Relaxed structures from a DFT study of the aqueous equilibrium [Zn(H2O)6]²⁺ + C2H4NO2⁻ ⇌ [Zn(C2H4NO2)(H2O)4]⁺ + 2 H2O; ligand, in any protonation state: acetohydroxamate

They can include metastable forms and fragments. Learned potentials proposed many of the starting structures.

A dissolved species (2 C, 12 H, 1 N, 6 O and 1 Zn atoms, charge +1, singlet), relaxed in B3LYP-D4 in a continuum of water:
22
pbc="F F F"
Zn 0.694 -0.22 -0.59
C -2.536 0.945 1.944
C -1.479 0.317 1.091
O -0.603 1.021 0.488
N -1.464 -1 0.966
O -0.535 -1.638 0.208
H -3.202 0.196 2.394
H -3.13 1.64 1.33
H -2.054 1.531 2.743
O 1.805 1.454 -1.312
O 1.977 -1.556 -1.648
O 2.183 -0.366 1.022
O -0.416 -0.074 -2.47
H -2.149 -1.59 1.436
H 2.757 1.289 -1.41
H 1.738 2.24 -0.745
H 2.424 -2.211 -1.088
H 1.529 -2.07 -2.34
H 2.419 0.497 1.399
H 1.844 -0.883 1.771
H -1.34 -0.355 -2.373
H -0.462 0.833 -2.814

A dissolved species (2 C, 10 H, 1 N, 5 O and 1 Zn atoms, charge +1, singlet), relaxed in B3LYP-D4 in a continuum of water:
19
pbc="F F F"
Zn -0.26 -0.199 0.914
C 0.717 0.762 -3.107
C 0.196 0.306 -1.781
O 0.759 0.643 -0.688
N -0.876 -0.467 -1.746
O -1.391 -0.909 -0.569
H 0.107 0.385 -3.939
H 1.754 0.412 -3.226
H 0.727 1.863 -3.131
O -0.564 1.615 1.87
O -1.467 -1.147 2.369
O 1.439 -1.098 1.696
H -1.362 -0.764 -2.592
H 0.106 2.296 1.688
H -0.657 1.588 2.837
H -1.922 -1.945 2.049
H -1.014 -1.419 3.185
H 2.276 -0.634 1.523
H 1.431 -1.29 2.648

A dissolved species (2 C, 14 H, 1 N, 7 O and 1 Zn atoms, charge +1, singlet), relaxed in B3LYP-D4 in a continuum of water:
25
pbc="F F F"
Zn -0.679 -0.024 0.916
C 2.374 -0.02 -2.945
C 1.312 -0.53 -2.008
O 0.155 -0.813 -2.429
N 1.662 -0.655 -0.731
O 0.846 -1.148 0.235
H 3.333 0.163 -2.441
H 2.523 -0.756 -3.751
H 2.024 0.917 -3.408
O -0.031 1.834 -0.004
O 0.321 0.589 2.74
O -1.878 -0.405 -0.815
O -1.433 -1.791 1.921
O -2.34 1.063 1.748
H -0.825 -2.545 1.846
H 1.239 0.273 2.769
H -1.161 -0.646 -1.477
H -3.155 0.96 1.23
H -0.165 1.862 -0.966
H 2.606 -0.408 -0.436
H -2.426 -1.199 -0.713
H -0.522 2.597 0.34
H -1.58 -1.678 2.874
H -2.58 0.809 2.654
H 0.382 1.552 2.85

A dissolved species (2 C, 12 H, 1 N, 6 O and 1 Zn atoms, charge +1, singlet), relaxed in B3LYP-D4 in a continuum of water:
22
pbc="F F F"
Zn 0.666 -0.218 -0.594
C -2.383 0.996 2.131
C -1.163 0.653 1.334
O -1.249 0.11 0.184
N 0.027 0.926 1.846
O 1.176 0.645 1.181
H -3.013 1.685 1.547
H -2.966 0.079 2.31
H -2.13 1.46 3.094
O -0.14 -1.071 -2.38
O 0.83 -2.269 0.188
O 2.674 -0.495 -1.251
O 0.739 1.664 -1.709
H 0.985 -2.262 1.147
H 2.886 -0.061 -2.094
H -0.022 1.791 -2.299
H 0.341 -1.85 -2.702
H 0.726 2.43 -1.112
H 0.127 1.358 2.764
H 2.936 -1.424 -1.365
H -1.063 -1.361 -2.289
H 0.015 -2.785 0.071

A dissolved species with 12 outer waters (2 C, 36 H, 1 N, 18 O and 1 Zn atoms, charge +1, singlet), relaxed in B3LYP-D4 in a continuum of water:
58
pbc="F F F"
Zn 0.394 -0.01 -0.361
C -2.844 1.774 1.867
C -1.856 0.936 1.12
O -0.745 1.412 0.721
N -2.158 -0.325 0.872
O -1.292 -1.124 0.185
H -3.742 1.204 2.139
H -3.13 2.634 1.242
H -2.366 2.164 2.778
O 1.905 1.414 -0.753
O 1.19 -1.747 -1.306
O 1.512 -0.657 1.422
O -0.378 0.584 -2.304
H -3.046 -0.775 1.144
H 2.718 1.031 -1.174
H 2.194 1.964 0.016
H 2.057 -1.972 -0.903
H 1.403 -1.518 -2.241
H 1.585 0.039 2.131
H 1.015 -1.408 1.818
H -1.283 0.27 -2.572
H -0.363 1.56 -2.4
O 0.421 3.258 -2.174
H 0.826 3.697 -2.937
H 1.131 2.704 -1.773
O -2.815 -0.325 -3.017
H -2.865 -0.555 -3.957
H -2.924 -1.18 -2.532
O 1.802 -0.538 -3.716
H 1.059 0.017 -3.395
H 2.595 -0.192 -3.258
O -2.934 -2.517 -1.365
H -2.551 -3.348 -1.683
H -2.222 -2.079 -0.818
O 3.944 0.125 -1.946
H 4.026 -0.581 -1.262
H 4.821 0.527 -2.031
O 1.698 1.307 3.239
H 1.976 2.044 2.642
H 2.421 1.207 3.877
O -0.111 4.053 0.502
H -0.451 3.139 0.664
H 0.027 4.055 -0.467
O 2.303 3.138 1.317
H 3.022 3.787 1.346
H 1.478 3.635 1.067
O -2.714 -3.512 3.064
H -2.772 -4.479 3.082
H -1.805 -3.315 2.734
O -4.313 -2.23 1.184
H -3.789 -2.76 1.83
H -4.007 -2.529 0.305
O -0.266 -2.77 1.978
H -0.69 -2.236 1.244
H 0.116 -3.547 1.541
O 3.614 -1.724 0.049
H 4.154 -2.396 0.488
H 3.027 -1.33 0.738
